Relaxed surfaces of Ag2ZrO3 (C2/m)

Miller indices refer to the conventional cell with roughly a = 5.7 Å, b = 9.8 Å, c = 6.7 Å, beta = 106.5°. A slab's termination, or an adsorbate's site, needn't be the most stable one. Unless it was free, the lattice is the bulk crystal's, which may come from another functional.

A (100) slab (16 Ag, 24 O and 8 Zr atoms), relaxed in r2SCAN with the first 24 atoms held:
48
Lattice="6.6778 0 0 0 9.9442 0 0 0 24.7354" pbc="T T F"
O 5.552 3.037 10.251
O 5.552 6.907 10.251
O 5.423 0 10.762
Ag 0.806 0 10.992
Zr 4.145 1.654 10.992
Ag 0.806 3.14 10.992
Ag 4.145 4.972 10.992
Ag 0.806 6.804 10.992
Zr 4.145 8.29 10.992
O 2.867 0 11.223
O 2.737 3.037 11.734
O 2.737 6.907 11.734
O 4.708 1.935 13.002
O 4.708 8.01 13.002
O 4.578 4.972 13.513
Ag 3.301 0 13.743
Ag 6.64 1.832 13.743
Zr 3.301 3.318 13.743
Ag 6.64 4.972 13.743
Zr 3.301 6.626 13.743
Ag 6.64 8.112 13.743
O 2.023 4.972 13.974
O 1.893 1.935 14.484
O 1.893 8.01 14.484
O 6.338 2.069 7.372
O 6.338 7.875 7.372
Ag 6.299 0 7.454
O 3.883 4.972 7.864
Ag 1.598 2.015 8.284
Zr 5.131 3.318 8.307
Ag 1.818 4.972 8.291
O 6.404 4.972 8.325
Zr 5.131 6.626 8.307
Ag 1.598 7.929 8.284
O 3.564 2.11 9
O 3.564 7.835 9
O 3.881 2.863 15.735
O 3.881 7.082 15.735
O 1.042 0 16.41
Ag 5.628 0 16.445
Zr 2.314 1.654 16.429
Zr 2.314 8.29 16.429
Ag 5.848 2.957 16.452
Ag 5.848 6.987 16.452
O 3.563 0 16.871
Ag 1.146 4.972 17.282
O 1.107 2.903 17.364
O 1.107 7.041 17.364

A (13-1) slab (16 Ag, 24 O and 8 Zr atoms), relaxed in r2SCAN with the first 24 atoms held:
48
Lattice="7.4272 0 0 -3.0151 8.932 0 0 0 24.7885" pbc="T T F"
O 0.783 2.97 10.254
O 2.545 6.466 10.268
O 7.031 0.203 10.729
Ag 0.698 7.184 10.873
Zr 1.471 1.134 11.015
Ag -0.772 4.109 11.017
Ag 2.941 4.109 11.017
Zr 4.412 7.085 11.02
Ag 5.184 1.035 11.162
O -1.148 8.016 11.306
O 3.338 1.753 11.767
O 5.1 5.249 11.781
O 1.074 1.644 13.022
O 3.725 7.079 13.007
O 2.545 4.312 13.482
Ag -0.772 2.361 13.626
Zr 2.941 2.263 13.774
Zr 4.412 5.243 13.769
Ag -1.544 8.219 13.771
Ag 2.169 8.219 13.771
Ag 0.698 5.145 13.916
O 4.808 3.194 14.06
O 3.629 0.427 14.535
O -1.148 5.862 14.521
O -0.176 2.474 7.329
Ag 6.387 0.586 7.445
O 2.305 7.727 7.435
Ag 5.281 3.243 7.77
O 3.299 3.983 7.916
Zr 1.431 3.017 8.323
O 1.031 5.06 8.256
Zr 2.836 6.043 8.312
Ag 0.749 8.891 8.363
Ag -0.815 5.84 8.617
O 2.243 1.242 9.045
O 4.73 6.507 9.021
O 2.169 2.155 15.743
O 4.094 5.821 15.768
Ag 2.212 6.488 16.171
Ag 0.648 3.437 16.426
Zr 2.981 0.379 16.465
Zr -1.439 6.285 16.476
O 0.366 7.268 16.532
O -1.902 8.346 16.872
Ag 6.559 0.153 17.019
Ag 5.453 2.81 17.344
O -0.908 4.601 17.353
O 4.588 0.922 17.46

A (110) slab (24 Ag, 36 O and 12 Zr atoms), relaxed in r2SCAN with the first 30 atoms held:
72
Lattice="8.1437 0 0 -1.4233 9.3191 0 0 0 29.4425" pbc="T T F"
O 5.856 0.879 12.026
O 1.072 5.538 12.026
Ag 0.649 3.086 12.314
Ag 4.009 7.746 12.314
O 0.226 0.634 12.602
O 3.586 5.294 12.602
Ag 5.283 4.268 13.201
Ag 0.499 8.927 13.201
Zr 6.767 1.007 13.92
O 6.854 3.113 13.899
Zr 1.984 5.666 13.92
O 2.07 7.772 13.899
O 1.811 3.658 14.52
O 5.171 8.317 14.52
Ag 3.365 2.3 14.721
Ag 6.725 6.959 14.721
O 4.92 0.941 14.923
O 0.136 5.601 14.923
O -0.123 1.486 15.543
Zr -0.037 3.592 15.522
O 3.237 6.146 15.543
Zr 3.324 8.252 15.522
Ag 1.448 0.331 16.242
Ag 4.808 4.991 16.242
O 6.505 3.965 16.84
O 1.721 8.624 16.84
Ag 6.081 1.513 17.128
Ag 1.298 6.172 17.128
O 0.875 3.721 17.416
O 4.235 8.38 17.416
Ag -0.195 8.841 7.716
O 2.421 1.44 7.794
O 6.566 7.155 7.976
Ag 4.32 0.784 8.485
Ag -0.051 5.865 8.585
O 1.489 4.529 9.061
O 4.72 9.226 9.118
Zr 1.529 2.444 9.245
Zr 5.022 7.177 9.233
O 7.666 2.434 9.803
O 4.599 5.207 9.757
Ag 6.165 3.869 9.913
O 2.929 7.119 9.937
O 1.215 0.527 10.106
Ag 1.342 8.445 10.228
Zr 2.694 5.207 10.631
Zr 7.399 0.565 10.667
O 2.636 3.051 10.82
O 5.95 7.732 10.892
Ag 4.18 1.889 11.472
Ag -0.639 6.543 11.546
Ag 5.946 7.376 17.897
Ag 2.551 2.71 17.971
O 4.095 1.548 18.622
O -0.643 6.186 18.55
Zr 7.475 4.034 18.776
Zr 2.613 8.712 18.811
Ag 3.965 5.473 19.215
O 5.516 4.072 19.337
Ag 0.565 0.73 19.53
O 2.378 6.799 19.505
O 7.208 2.166 19.64
O 0.708 8.711 19.686
Zr 5.201 2.155 20.198
Zr 0.285 6.742 20.21
O 0.587 4.692 20.325
O 5.242 0.07 20.381
Ag 5.358 8.053 20.857
Ag 2.411 3.815 20.957
O 6.885 6.764 21.466
O 4.31 3.16 21.649
Ag 5.503 5.077 21.727
